Relaxed point defects in HfO2 (Pnma)

Each is one defect in a periodic cell, named by the atoms that it adds and removes. Nearby atoms may have rearranged, and its site needn't be the most stable one. Unless it was free, the lattice is the bulk crystal's, which may come from another functional.

As in place of one Hf atom (AsHf31O64, charge +1), loosely relaxed in HSE06:
96
Lattice="5.541 -6.6335 6.4679 -5.541 -6.6335 6.4679 5.541 -6.6335 -6.4679" pbc="T T T"
O 5.54 -7.6 -4.13
Hf 4.126 -9.125 -3.934
Hf 4.265 -5.804 -3.854
O 3.527 -7.491 -2.655
O 5.416 -9.241 -2.185
O 2.602 -9.261 -0.985
O 2.644 -5.804 -1.014
Hf 4.305 -10.772 -0.78
Hf 4.11 -7.478 -0.626
O 6.393 -10.753 -0.512
O 0.771 -7.471 -0.515
O 0.771 -4.137 -0.515
O 0.837 -11.033 -0.226
O 4.943 -12.438 0.434
As 1.862 -12.437 0.519
O 4.722 -9.159 0.53
O 4.74 -5.805 0.52
O 10.017 -12.438 0.587
Hf 7.031 -12.438 0.653
Hf 1.342 -9.123 0.705
Hf 6.923 -9.099 0.697
Hf 1.357 -5.804 0.686
Hf 1.344 -2.485 0.705
O 8.384 -14.264 1.002
O 3.006 -13.834 0.955
O 3.006 -11.041 0.956
O 8.383 -10.611 1.002
O 2.842 -7.471 1.012
O 2.842 -4.138 1.012
O 0.141 -7.454 2.17
O 5.648 -7.461 2.233
O 0.14 -4.155 2.17
O 5.664 -14.145 2.251
O 5.663 -10.731 2.252
O -0.001 -10.642 2.337
O 1.847 -12.438 2.491
Hf 4.196 -12.438 2.455
Hf -1.415 -9.116 2.533
Hf -1.4 -5.805 2.495
Hf 4.208 -15.777 2.614
Hf 4.208 -9.098 2.614
Hf 4.163 -5.805 2.579
O 2.048 -15.715 2.683
O 7.624 -12.438 2.692
O 2.048 -9.16 2.683
O 2.018 -5.804 2.725
O 7.522 -15.783 2.778
O 7.522 -9.093 2.778
O 3.541 -14.041 3.684
O 3.541 -10.834 3.685
O -1.99 -7.432 3.696
O -1.99 -4.177 3.695
O -2.014 -10.75 3.813
O 3.544 -7.457 3.755
Hf 1.372 -14.109 3.929
Hf 6.949 -14.075 3.922
Hf 1.371 -10.767 3.928
Hf 6.95 -10.801 3.922
Hf 1.419 -7.466 3.891
Hf 1.418 -4.143 3.891
O 5.479 -12.438 4.211
O -0.02 -12.437 4.251
O -0.125 -9.002 4.283
O -0.112 -5.804 4.253
O 5.444 -15.873 4.355
O 5.445 -9.001 4.355
O 2.637 -15.658 5.39
O 2.593 -12.438 5.394
O 2.637 -9.216 5.391
O -2.839 -5.804 5.368
O 2.65 -5.804 5.405
O -2.939 -8.981 5.482
Hf -1.235 -7.47 5.688
Hf 4.17 -17.446 5.835
Hf 4.141 -14.101 5.751
Hf -1.431 -10.765 5.842
Hf 4.141 -10.775 5.751
Hf 4.169 -7.429 5.835
O 0.706 -14.106 5.975
O 0.707 -10.77 5.976
O 0.853 -7.489 5.956
O -4.703 -7.209 6.242
O 4.793 -15.765 6.924
O 4.746 -12.438 6.919
O 4.794 -9.11 6.924
O -0.82 -9.083 6.998
Hf 1.352 -12.438 7.133
Hf 1.381 -9.142 7.165
O 2.879 -14.088 7.47
O 2.879 -10.787 7.47
O 0.106 -10.781 8.702
O 1.982 -12.437 9.192
O -1.997 -10.784 10.223
Hf 1.422 -14.085 10.422
Hf 1.423 -10.791 10.424
O -0.097 -12.438 10.772

As in place of one Hf atom (AsHf31O64, atomic moments summing to 0.9 μB), loosely relaxed in HSE06:
96
Lattice="5.541 -6.6335 6.4679 -5.541 -6.6335 6.4679 5.541 -6.6335 -6.4679" pbc="T T T"
O 5.586 -7.559 -4.186
Hf 4.167 -9.128 -3.91
Hf 4.172 -5.804 -3.929
O 7.517 -9.148 -3.692
O 3.528 -7.46 -2.723
O 5.39 -9.181 -2.157
O 2.653 -9.098 -1.016
O 2.665 -5.805 -1.002
Hf 4.197 -10.711 -0.655
Hf 4.176 -7.453 -0.705
O 0.803 -10.838 -0.502
O 6.329 -10.8 -0.468
O 0.781 -7.459 -0.483
O 0.781 -4.149 -0.484
As 1.253 -12.437 0.288
O 4.719 -12.438 0.493
O 4.847 -9.068 0.475
O 4.789 -5.805 0.483
Hf 6.911 -12.437 0.733
Hf 1.418 -9.118 0.726
Hf 6.953 -9.116 0.674
Hf 1.386 -5.803 0.688
Hf 1.419 -2.491 0.725
O 8.454 -14.052 1.029
O 8.454 -10.824 1.029
O 2.909 -7.476 1.038
O 2.909 -4.133 1.038
O 3.014 -14.316 1.084
O 3.014 -10.558 1.084
O 5.66 -14.087 2.217
O 5.66 -10.788 2.217
O 0.101 -7.465 2.229
O 5.665 -7.457 2.189
O 0.1 -4.143 2.23
O 0.045 -10.682 2.281
Hf 4.132 -15.743 2.498
Hf 4.104 -12.438 2.537
Hf 4.131 -9.133 2.497
Hf 4.152 -5.804 2.53
Hf -1.375 -9.113 2.558
Hf -1.373 -5.804 2.561
O 7.548 -15.742 2.72
O 7.548 -9.133 2.72
O 1.997 -5.804 2.732
O 1.995 -12.438 2.761
O 7.548 -12.438 2.762
O 1.976 -9.094 2.776
O 3.54 -14.112 3.741
O -2.013 -10.781 3.745
O 3.54 -10.763 3.742
O 3.548 -7.455 3.717
O -2.026 -7.431 3.771
O -2.026 -4.178 3.77
Hf 1.383 -14.089 3.879
Hf 6.934 -14.096 3.935
Hf 1.382 -10.787 3.878
Hf 6.933 -10.781 3.934
Hf 1.385 -7.45 3.941
Hf 1.385 -4.159 3.941
O 5.444 -15.789 4.262
O -0.133 -12.438 4.251
O 5.416 -12.438 4.266
O -0.151 -9.061 4.312
O 5.444 -9.085 4.262
O -0.095 -5.805 4.258
O 2.684 -15.802 5.458
O 2.724 -12.439 5.478
O -2.887 -9.144 5.452
O 2.685 -9.073 5.459
O -2.939 -5.802 5.516
O 2.681 -5.805 5.459
Hf 4.131 -17.391 5.759
Hf 4.18 -14.09 5.78
Hf -1.364 -10.789 5.763
Hf 4.18 -10.785 5.78
Hf -1.343 -7.531 5.812
Hf 4.131 -7.485 5.759
O 0.816 -14.081 5.931
O 0.816 -10.794 5.93
O -4.736 -7.403 5.966
O 0.789 -7.442 6.001
O 4.797 -15.769 6.95
O -0.693 -9.174 6.944
O 4.851 -19.071 6.953
O 4.786 -12.438 6.985
O 4.798 -9.106 6.95
Hf 1.404 -12.436 7.126
Hf 1.413 -9.127 7.143
O 2.901 -14.121 7.489
O 2.901 -10.755 7.488
O 0.124 -10.785 8.657
O 2.01 -12.438 9.174
O -1.994 -10.787 10.185
Hf 1.384 -14.116 10.318
Hf 1.384 -10.76 10.318
O -0.088 -12.438 10.708

As in place of one Hf atom (AsHf31O64, charge -1), loosely relaxed in HSE06:
96
Lattice="5.541 -6.6335 6.4679 -5.541 -6.6335 6.4679 5.541 -6.6335 -6.4679" pbc="T T T"
O 5.585 -7.537 -4.184
Hf 4.162 -9.128 -3.912
Hf 4.177 -5.805 -3.945
O 7.516 -9.151 -3.694
O 3.515 -7.464 -2.731
O 5.379 -9.165 -2.147
O 2.661 -9.112 -1.014
O 2.671 -5.804 -1.004
Hf 4.184 -10.718 -0.66
Hf 4.189 -7.446 -0.721
O 0.786 -10.829 -0.524
O 6.304 -10.794 -0.471
O 0.788 -7.465 -0.488
O 0.789 -4.143 -0.488
As 1.33 -12.437 0.34
O 4.7 -12.438 0.497
O 10.255 -12.438 0.452
O 4.848 -9.061 0.473
O 4.791 -5.804 0.483
Hf 6.878 -12.438 0.729
Hf 1.413 -9.133 0.716
Hf 6.954 -9.117 0.682
Hf 1.403 -5.805 0.686
Hf 1.414 -2.473 0.715
O 8.411 -14.083 1.018
O 8.41 -10.791 1.017
O 2.913 -7.478 1.029
O 2.913 -4.13 1.029
O 3.025 -14.323 1.099
O 3.023 -10.553 1.099
O 5.66 -14.078 2.204
O 5.66 -10.797 2.203
O 0.106 -7.474 2.238
O 5.675 -7.445 2.188
O 0.106 -4.134 2.238
O 0.043 -10.704 2.283
Hf 4.137 -15.749 2.497
Hf 4.137 -9.126 2.497
Hf 4.165 -5.805 2.529
Hf 4.085 -12.439 2.56
Hf -1.38 -9.113 2.556
Hf -1.36 -5.805 2.564
O 7.545 -15.752 2.726
O 7.549 -12.438 2.746
O 7.545 -9.125 2.726
O 2.005 -5.804 2.721
O 1.975 -9.092 2.774
O 2.033 -12.438 2.934
O -2.026 -10.778 3.736
O 3.554 -7.456 3.72
O 3.559 -14.134 3.755
O 3.559 -10.742 3.754
O -2.014 -7.444 3.757
O -2.013 -4.164 3.757
Hf 1.391 -14.1 3.891
Hf 6.927 -14.1 3.92
Hf 1.39 -10.777 3.89
Hf 6.927 -10.777 3.92
Hf 1.396 -7.441 3.951
Hf 1.396 -4.168 3.952
O 5.46 -15.771 4.239
O 5.459 -9.105 4.24
O -0.171 -12.438 4.279
O 5.416 -12.438 4.266
O -0.163 -9.076 4.321
O -0.092 -5.805 4.253
O 2.666 -15.8 5.45
O -2.935 -5.803 5.442
O 2.602 -5.803 5.415
O 2.772 -12.438 5.538
O -2.879 -9.13 5.454
O 2.668 -9.075 5.451
Hf -1.351 -10.796 5.746
Hf 4.136 -17.412 5.774
Hf 4.186 -14.092 5.789
Hf 4.187 -10.783 5.788
Hf -1.356 -7.525 5.807
Hf 4.137 -7.464 5.773
O 0.829 -14.07 5.937
O 0.83 -10.805 5.937
O -4.754 -7.412 5.944
O 0.764 -7.448 5.996
O -0.692 -9.182 6.941
O 4.794 -15.776 6.951
O 4.816 -12.437 6.999
O 4.794 -9.099 6.952
Hf 1.411 -12.439 7.147
Hf 1.414 -9.123 7.149
O 2.916 -14.134 7.502
O 2.916 -10.741 7.501
O 0.133 -10.798 8.656
O 2.026 -12.437 9.172
O -1.986 -10.786 10.187
Hf 1.39 -14.1 10.344
Hf 1.39 -10.776 10.345
O -0.092 -12.439 10.692

Te in place of one Hf atom (Hf31O64Te, charge +2), loosely relaxed in r2SCAN:
96
Lattice="5.541 -6.6335 6.4679 -5.541 -6.6335 6.4679 5.541 -6.6335 -6.4679" pbc="T T T"
O 5.623 -7.595 -4.186
Hf 4.138 -9.116 -3.94
Hf 4.182 -5.803 -3.868
O 7.578 -9.109 -3.75
O 3.556 -7.474 -2.696
O 5.409 -9.232 -2.181
O 2.631 -9.13 -1.005
O 2.633 -5.803 -1.02
Hf 4.255 -10.768 -0.778
Hf 4.12 -7.476 -0.65
O 0.79 -10.826 -0.468
O 6.378 -10.796 -0.489
O 6.263 -7.501 -0.492
O 0.762 -7.45 -0.488
O 0.761 -4.157 -0.488
O 4.793 -12.437 0.447
Te 1.527 -12.435 0.544
O 4.716 -9.183 0.523
O 4.762 -5.804 0.502
Hf 6.962 -12.436 0.725
Hf 1.345 -9.078 0.719
Hf 6.914 -9.126 0.699
Hf 1.348 -5.802 0.718
Hf 1.345 -2.532 0.719
O 2.832 -13.941 0.941
O 2.833 -10.933 0.942
O 2.866 -7.435 1.044
O 2.867 -4.171 1.045
O 8.483 -14.095 1.052
O 8.483 -10.778 1.051
O 5.67 -14.079 2.224
O 5.67 -10.794 2.225
O 0.144 -7.453 2.175
O 5.647 -7.494 2.201
O 0.143 -4.155 2.175
O 0.082 -10.646 2.281
Hf 4.193 -12.436 2.51
Hf -1.402 -9.126 2.526
Hf -1.419 -5.804 2.501
Hf 4.133 -5.804 2.54
Hf 4.181 -15.768 2.591
O 1.891 -12.438 2.602
Hf 4.182 -9.108 2.592
O 7.527 -15.74 2.743
O 2.038 -9.132 2.718
O 7.528 -9.135 2.743
O 7.576 -12.437 2.764
O 1.994 -5.804 2.777
O 3.519 -14.059 3.691
O 3.519 -10.816 3.693
O 3.545 -7.452 3.74
O -2.016 -7.446 3.694
O -2.016 -4.162 3.695
O -1.984 -10.766 3.772
Hf 1.367 -14.118 3.945
Hf 1.367 -10.756 3.942
Hf 1.405 -7.477 3.904
Hf 1.406 -4.131 3.905
Hf 6.957 -14.083 3.956
Hf 6.957 -10.791 3.958
O 5.416 -15.78 4.307
O -0.08 -12.437 4.25
O 5.424 -12.438 4.258
O 5.417 -9.092 4.308
O -0.132 -9.01 4.286
O -0.153 -5.804 4.273
O 2.652 -15.742 5.423
O 2.579 -12.437 5.383
O 2.653 -9.132 5.424
O -2.941 -5.804 5.354
O -2.91 -9.111 5.462
O 2.778 -5.804 5.536
Hf -1.285 -7.473 5.689
Hf 4.162 -17.401 5.776
Hf 4.154 -14.093 5.75
Hf -1.421 -10.766 5.818
Hf 4.154 -10.782 5.752
Hf 4.163 -7.473 5.776
O 0.723 -10.74 5.975
O -4.75 -7.415 6.003
O 0.838 -7.445 5.979
O 4.772 -15.745 6.939
O 4.726 -12.438 6.939
O 4.772 -9.129 6.941
O -0.825 -9.058 6.99
O 4.946 -19.071 7.069
Hf 1.354 -12.437 7.12
Hf 1.373 -9.114 7.168
O 2.869 -14.101 7.468
O 2.869 -10.774 7.467
O 0.106 -10.748 8.67
O 1.97 -12.438 9.164
O -1.996 -10.789 10.208
Hf 1.397 -14.099 10.355
Hf 1.397 -10.777 10.355
O -0.111 -12.439 10.727

Te in place of one Hf atom (Hf31O64Te), loosely relaxed in r2SCAN:
96
Lattice="5.541 -6.6335 6.4679 -5.541 -6.6335 6.4679 5.541 -6.6335 -6.4679" pbc="T T T"
O 5.63 -7.514 -4.211
Hf 4.155 -9.123 -3.927
Hf 4.159 -5.804 -3.929
O 7.536 -9.134 -3.705
O 3.541 -7.463 -2.74
O 5.393 -9.162 -2.166
O 2.653 -9.096 -1.025
O 2.658 -5.804 -1.019
Hf 4.207 -10.734 -0.703
Hf 4.182 -7.453 -0.711
O 0.776 -10.775 -0.522
O 6.319 -10.789 -0.476
O 0.781 -7.459 -0.484
O 0.781 -4.15 -0.484
Te 1.393 -12.438 0.531
O 4.725 -12.438 0.488
O 10.257 -12.438 0.459
O 4.806 -9.095 0.485
O 4.782 -5.804 0.489
Hf 6.894 -12.438 0.724
Hf 1.391 -9.097 0.717
Hf 6.935 -9.12 0.696
Hf 1.389 -5.804 0.702
Hf 1.392 -2.51 0.717
O 2.95 -14.206 1.038
O 8.426 -14.094 1.023
O 8.426 -10.781 1.022
O 2.949 -10.669 1.038
O 2.906 -7.465 1.034
O 2.906 -4.144 1.034
O 5.671 -14.076 2.207
O 5.67 -10.799 2.208
O 0.13 -7.472 2.215
O 5.672 -7.459 2.19
O 0.13 -4.137 2.215
O 0.089 -10.727 2.257
Hf 4.147 -15.752 2.518
Hf -1.386 -9.118 2.54
Hf 4.147 -9.124 2.518
Hf -1.383 -5.804 2.54
Hf 4.152 -5.804 2.527
Hf 4.147 -12.438 2.574
O 7.545 -15.746 2.734
O 7.544 -9.13 2.734
O 2.002 -5.804 2.74
O 7.551 -12.437 2.753
O 1.996 -9.108 2.763
O 2.053 -12.438 2.903
O 3.568 -14.126 3.746
O -2 -10.779 3.728
O 3.568 -10.749 3.746
O -2.007 -7.453 3.735
O 3.556 -7.46 3.718
O -2.006 -4.156 3.734
Hf 1.407 -14.103 3.928
Hf 6.949 -14.1 3.94
Hf 1.407 -10.773 3.927
Hf 6.948 -10.776 3.94
Hf 1.406 -7.45 3.945
Hf 1.406 -4.158 3.945
O 5.445 -15.765 4.249
O 5.444 -9.108 4.25
O -0.147 -12.437 4.28
O 5.424 -12.438 4.278
O -0.149 -9.079 4.303
O -0.119 -5.805 4.261
O 2.653 -15.776 5.441
O -2.888 -9.147 5.443
O 2.654 -9.099 5.442
O -2.906 -5.802 5.411
O 2.615 -5.804 5.417
O 2.718 -12.439 5.502
Hf 4.138 -17.402 5.763
Hf 4.181 -14.09 5.784
Hf -1.359 -10.789 5.757
Hf 4.18 -10.786 5.784
Hf -1.334 -7.509 5.765
Hf 4.139 -7.474 5.762
O -4.764 -7.466 5.945
O 0.804 -14.086 5.963
O 0.804 -10.789 5.963
O 0.778 -7.453 5.992
O 4.781 -15.763 6.953
O 4.794 -12.438 6.984
O -0.735 -9.147 6.954
O 4.782 -9.112 6.953
Hf 1.392 -12.437 7.158
Hf 1.395 -9.122 7.165
O 2.912 -14.121 7.507
O 2.912 -10.756 7.507
O 0.131 -10.783 8.658
O 2.009 -12.438 9.188
O -1.985 -10.782 10.187
Hf 1.391 -14.107 10.352
Hf 1.392 -10.768 10.353
O -0.104 -12.438 10.711

Te in place of one Hf atom (Hf31O64Te, charge +1, atomic moments summing to 0.9 μB), loosely relaxed in r2SCAN:
96
Lattice="5.541 -6.6335 6.4679 -5.541 -6.6335 6.4679 5.541 -6.6335 -6.4679" pbc="T T T"
O 5.639 -7.546 -4.203
Hf 4.151 -9.118 -3.931
Hf 4.185 -5.804 -3.903
O 7.567 -9.116 -3.732
O 3.56 -7.467 -2.715
O 5.41 -9.197 -2.179
O 2.649 -9.114 -1.012
O 2.647 -5.804 -1.02
Hf 4.24 -10.757 -0.747
Hf 4.15 -7.468 -0.672
O 0.781 -10.797 -0.499
O 6.35 -10.787 -0.484
O 0.775 -7.458 -0.484
O 0.774 -4.151 -0.483
O 4.777 -12.438 0.469
O 10.31 -12.438 0.513
O 4.752 -9.148 0.512
O 4.773 -5.804 0.5
Te 1.509 -12.438 0.566
Hf 6.936 -12.438 0.718
Hf 1.366 -9.095 0.716
Hf 6.925 -9.125 0.703
Hf 1.369 -5.804 0.712
Hf 1.366 -2.513 0.716
O 8.444 -14.11 1.034
O 2.884 -14.036 0.977
O 2.884 -10.838 0.978
O 8.444 -10.766 1.034
O 2.887 -7.448 1.041
O 2.887 -4.16 1.041
O 5.677 -14.083 2.22
O 5.676 -10.792 2.22
O 0.141 -7.461 2.196
O 5.662 -7.483 2.199
O 0.141 -4.148 2.195
O 0.097 -10.695 2.265
Hf 4.192 -12.438 2.546
Hf -1.39 -9.123 2.537
Hf -1.401 -5.805 2.52
Hf 4.142 -5.805 2.536
Hf 4.174 -15.761 2.569
Hf 4.174 -9.115 2.568
O 7.542 -15.744 2.745
O 2.026 -9.127 2.736
O 7.542 -9.132 2.745
O 2.014 -12.437 2.77
O 7.574 -12.437 2.754
O 2 -5.804 2.76
O 3.557 -14.093 3.725
O 3.558 -10.782 3.725
O 3.555 -7.458 3.733
O -2.008 -7.449 3.715
O -2.008 -4.16 3.714
O -1.981 -10.775 3.753
Hf 1.399 -14.108 3.946
Hf 1.398 -10.767 3.946
Hf 1.412 -7.466 3.927
Hf 1.412 -4.142 3.927
Hf 6.963 -14.09 3.951
Hf 6.962 -10.786 3.951
O 5.435 -15.769 4.282
O -0.091 -12.438 4.26
O 5.44 -12.438 4.268
O 5.435 -9.105 4.282
O -0.132 -9.045 4.289
O -0.138 -5.805 4.271
O 2.651 -15.749 5.431
O 2.639 -12.438 5.433
O 2.651 -9.127 5.432
O -2.909 -5.803 5.391
O -2.892 -9.128 5.456
O 2.678 -5.805 5.46
Hf -1.301 -7.485 5.721
Hf 4.154 -17.409 5.776
Hf 4.17 -14.097 5.77
Hf -1.391 -10.774 5.796
Hf 4.17 -10.779 5.771
Hf 4.154 -7.467 5.776
O 0.757 -14.114 5.976
O 0.757 -10.762 5.977
O 0.809 -7.455 5.984
O -4.759 -7.444 5.969
O 4.777 -15.755 6.95
O 4.759 -12.438 6.958
O -0.789 -9.094 6.98
O 4.778 -9.12 6.951
Hf 1.374 -12.438 7.142
Hf 1.384 -9.117 7.171
O 2.891 -14.105 7.488
O 2.891 -10.771 7.488
O 0.121 -10.759 8.667
O 1.989 -12.438 9.182
O -1.986 -10.785 10.201
Hf 1.395 -14.104 10.362
Hf 1.395 -10.772 10.362
O -0.106 -12.438 10.716

Te in place of one Hf atom (Hf31O64Te, charge +2), loosely relaxed in HSE06:
96
Lattice="5.541 -6.6335 6.4679 -5.541 -6.6335 6.4679 5.541 -6.6335 -6.4679" pbc="T T T"
O 5.602 -7.611 -4.17
Hf 4.14 -9.118 -3.929
Hf 4.194 -5.803 -3.858
O 7.583 -9.108 -3.76
O 3.552 -7.475 -2.683
O 5.415 -9.243 -2.182
O 2.641 -9.134 -0.995
O 2.639 -5.803 -1.011
Hf 4.255 -10.771 -0.773
Hf 4.108 -7.476 -0.636
O 0.793 -10.84 -0.466
O 6.383 -10.798 -0.495
O 0.759 -7.45 -0.494
O 6.257 -7.502 -0.501
O 0.757 -4.157 -0.495
O 4.798 -12.437 0.447
Te 1.532 -12.435 0.532
O 4.719 -9.186 0.529
O 4.763 -5.804 0.511
Hf 6.971 -12.437 0.722
Hf 1.349 -9.081 0.708
Hf 6.923 -9.125 0.687
Hf 1.349 -5.802 0.71
Hf 1.349 -2.53 0.707
O 2.815 -13.92 0.928
O 2.816 -10.955 0.929
O 8.483 -10.779 1.05
O 2.853 -7.436 1.041
O 2.854 -4.171 1.041
O 8.484 -14.094 1.051
O 5.661 -14.076 2.232
O 5.662 -10.797 2.232
O 5.638 -7.494 2.209
O 0.137 -7.449 2.177
O 0.136 -4.158 2.177
O 0.061 -10.629 2.297
Hf 4.192 -12.436 2.509
Hf -1.401 -9.124 2.538
Hf -1.412 -5.803 2.51
Hf 4.191 -15.772 2.604
O 1.856 -12.438 2.56
Hf 4.192 -9.104 2.604
Hf 4.14 -5.803 2.553
O 7.527 -15.741 2.736
O 2.043 -9.132 2.708
O 7.528 -9.134 2.736
O 7.582 -12.437 2.761
O 1.998 -5.804 2.773
O 3.51 -14.056 3.69
O 3.51 -10.819 3.692
O 3.542 -7.452 3.75
O -2.018 -7.444 3.698
O -2.018 -4.163 3.698
O -1.989 -10.766 3.785
Hf 1.356 -14.119 3.93
Hf 6.951 -14.082 3.948
Hf 1.355 -10.756 3.928
Hf 6.951 -10.793 3.948
Hf 1.401 -7.478 3.893
Hf 1.401 -4.13 3.892
O -0.065 -12.437 4.243
O 5.427 -15.782 4.306
O 5.427 -12.438 4.252
O 5.428 -9.09 4.306
O -0.126 -8.999 4.287
O -0.146 -5.804 4.269
O -2.941 -5.804 5.35
O 2.665 -15.743 5.429
O 2.583 -12.438 5.384
O 2.665 -9.131 5.43
O -2.9 -9.107 5.472
O 2.805 -5.804 5.558
Hf -1.285 -7.471 5.694
Hf 4.163 -17.402 5.789
Hf 4.147 -14.093 5.755
Hf -1.433 -10.766 5.832
Hf 4.147 -10.782 5.756
Hf 4.163 -7.472 5.788
O 0.716 -10.739 5.966
O -4.747 -7.4 6.003
O 0.843 -7.442 5.974
O 4.777 -15.743 6.944
O 4.724 -12.438 6.942
O 4.776 -9.131 6.944
O -0.822 -9.055 6.997
O 4.993 -19.071 7.098
Hf 1.359 -12.438 7.106
Hf 1.382 -9.116 7.155
O 2.859 -14.101 7.458
O 2.858 -10.774 7.456
O 0.097 -10.748 8.677
O 1.974 -12.437 9.151
O -1.999 -10.789 10.218
Hf 1.393 -14.095 10.347
Hf 1.394 -10.781 10.347
O -0.101 -12.438 10.719

Te in place of one Hf atom (Hf31O64Te, charge +1, atomic moments summing to 0.9 μB), loosely relaxed in HSE06:
96
Lattice="5.541 -6.6335 6.4679 -5.541 -6.6335 6.4679 5.541 -6.6335 -6.4679" pbc="T T T"
O 5.621 -7.554 -4.188
Hf 4.157 -9.117 -3.92
Hf 4.199 -5.804 -3.892
O 7.574 -9.113 -3.744
O 3.554 -7.468 -2.703
O 5.416 -9.207 -2.179
O 2.659 -9.119 -1.002
O 2.654 -5.804 -1.012
Hf 4.239 -10.758 -0.743
Hf 4.141 -7.468 -0.66
O 0.784 -10.815 -0.498
O 6.35 -10.787 -0.489
O 0.772 -7.459 -0.49
O 0.772 -4.15 -0.49
Te 1.527 -12.438 0.548
O 4.783 -12.438 0.47
O 10.321 -12.438 0.531
O 4.751 -9.153 0.52
O 4.775 -5.804 0.507
Hf 6.942 -12.438 0.713
Hf 1.371 -9.099 0.704
Hf 6.932 -9.123 0.692
Hf 1.373 -5.805 0.704
Hf 1.372 -2.509 0.704
O 8.434 -14.113 1.029
O 2.862 -14.006 0.963
O 2.862 -10.868 0.963
O 8.433 -10.763 1.028
O 2.875 -7.449 1.036
O 2.875 -4.161 1.036
O 5.668 -14.082 2.227
O 5.667 -10.793 2.226
O 0.134 -7.461 2.2
O 5.654 -7.484 2.203
O 0.134 -4.148 2.199
O 0.08 -10.687 2.28
Hf 4.19 -12.438 2.549
Hf -1.384 -9.123 2.548
Hf -1.394 -5.805 2.529
Hf 4.149 -5.805 2.546
Hf 4.186 -15.765 2.585
Hf 4.186 -9.11 2.584
O 7.544 -15.745 2.739
O 7.58 -12.437 2.749
O 2.033 -9.13 2.725
O 7.544 -9.131 2.739
O 2.003 -12.437 2.754
O 2.004 -5.804 2.755
O 3.555 -14.092 3.729
O 3.555 -10.783 3.728
O 3.553 -7.456 3.741
O -2.011 -7.447 3.719
O -2.01 -4.161 3.718
O -1.987 -10.774 3.764
Hf 1.391 -14.106 3.934
Hf 6.956 -14.088 3.941
Hf 1.39 -10.769 3.934
Hf 6.956 -10.788 3.941
Hf 1.408 -7.468 3.916
Hf 1.408 -4.141 3.916
O 5.448 -15.775 4.28
O -0.08 -12.437 4.256
O 5.448 -12.438 4.261
O 5.449 -9.099 4.28
O -0.126 -9.036 4.29
O -0.126 -5.805 4.266
O 2.661 -15.749 5.436
O 2.647 -12.438 5.437
O 2.661 -9.126 5.437
O -2.906 -5.803 5.391
O -2.882 -9.123 5.466
O 2.691 -5.805 5.473
Hf -1.302 -7.485 5.725
Hf 4.149 -17.414 5.791
Hf 4.164 -14.098 5.778
Hf -1.4 -10.775 5.808
Hf 4.164 -10.778 5.778
Hf 4.149 -7.462 5.791
O 0.752 -14.115 5.969
O 0.752 -10.76 5.97
O 0.809 -7.455 5.978
O -4.757 -7.426 5.97
O 4.783 -15.758 6.954
O 4.76 -12.438 6.962
O -0.79 -9.089 6.988
O 4.783 -9.118 6.954
Hf 1.38 -12.438 7.129
Hf 1.391 -9.117 7.161
O 2.883 -14.105 7.48
O 2.882 -10.771 7.479
O 0.113 -10.758 8.671
O 1.993 -12.438 9.169
O -1.988 -10.786 10.209
Hf 1.39 -14.101 10.351
Hf 1.39 -10.775 10.352
O -0.096 -12.438 10.705

Te in place of one Hf atom (Hf31O64Te), loosely relaxed in HSE06:
96
Lattice="5.541 -6.6335 6.4679 -5.541 -6.6335 6.4679 5.541 -6.6335 -6.4679" pbc="T T T"
O 5.617 -7.514 -4.202
Hf 4.163 -9.123 -3.917
Hf 4.166 -5.804 -3.92
O 7.538 -9.135 -3.71
O 3.535 -7.463 -2.733
O 5.396 -9.167 -2.166
O 2.662 -9.094 -1.019
O 2.666 -5.805 -1.013
Hf 4.202 -10.728 -0.691
Hf 4.177 -7.451 -0.704
O 0.78 -10.797 -0.523
O 6.316 -10.788 -0.481
O 0.778 -7.46 -0.491
O 0.779 -4.148 -0.491
Te 1.387 -12.437 0.506
O 4.726 -12.438 0.491
O 10.263 -12.437 0.463
O 4.811 -9.093 0.49
O 4.784 -5.804 0.494
Hf 6.895 -12.438 0.717
Hf 1.403 -9.099 0.709
Hf 6.943 -9.119 0.685
Hf 1.396 -5.805 0.69
Hf 1.403 -2.508 0.709
O 2.942 -14.21 1.032
O 8.415 -14.091 1.016
O 8.414 -10.784 1.015
O 2.941 -10.665 1.033
O 2.898 -7.465 1.029
O 2.898 -4.144 1.028
O 5.66 -14.079 2.213
O 5.659 -10.796 2.212
O 0.12 -7.475 2.221
O 5.665 -7.459 2.191
O 0.121 -4.134 2.221
O 0.076 -10.727 2.266
Hf 4.153 -15.751 2.527
Hf 4.153 -9.125 2.527
Hf 4.159 -5.805 2.535
Hf 4.144 -12.438 2.58
Hf -1.379 -9.118 2.551
Hf -1.374 -5.804 2.553
O 7.548 -15.746 2.727
O 7.553 -12.438 2.746
O 7.547 -9.13 2.727
O 2.004 -5.804 2.731
O 1.997 -9.108 2.759
O 2.058 -12.438 2.915
O -2.006 -10.779 3.734
O 3.553 -7.459 3.724
O -2.013 -7.449 3.744
O -2.012 -4.159 3.743
O 3.568 -14.129 3.754
O 3.569 -10.747 3.755
Hf 1.402 -14.1 3.915
Hf 6.94 -14.098 3.929
Hf 1.402 -10.776 3.915
Hf 6.94 -10.778 3.929
Hf 1.398 -7.45 3.937
Hf 1.398 -4.159 3.936
O 5.457 -15.773 4.243
O 5.457 -9.101 4.244
O -0.143 -12.438 4.276
O 5.432 -12.438 4.271
O -0.146 -9.075 4.302
O -0.107 -5.805 4.255
O 2.664 -15.78 5.448
O -2.879 -9.148 5.449
O 2.664 -9.095 5.448
O -2.911 -5.802 5.43
O 2.62 -5.804 5.423
O 2.734 -12.438 5.513
Hf 4.128 -17.405 5.772
Hf 4.177 -14.091 5.795
Hf -1.364 -10.791 5.763
Hf 4.177 -10.784 5.795
Hf -1.339 -7.515 5.777
Hf 4.128 -7.471 5.771
O -4.761 -7.444 5.945
O 0.804 -14.085 5.954
O 0.804 -10.79 5.954
O 0.775 -7.454 5.987
O 4.788 -15.77 6.956
O 4.8 -12.438 6.993
O -0.73 -9.15 6.958
O 4.789 -9.106 6.956
Hf 1.399 -12.438 7.146
Hf 1.403 -9.123 7.154
O 2.906 -14.122 7.502
O 2.905 -10.754 7.501
O 0.125 -10.783 8.659
O 2.014 -12.438 9.177
O -1.988 -10.783 10.191
Hf 1.385 -14.107 10.338
Hf 1.386 -10.769 10.338
O -0.091 -12.438 10.7
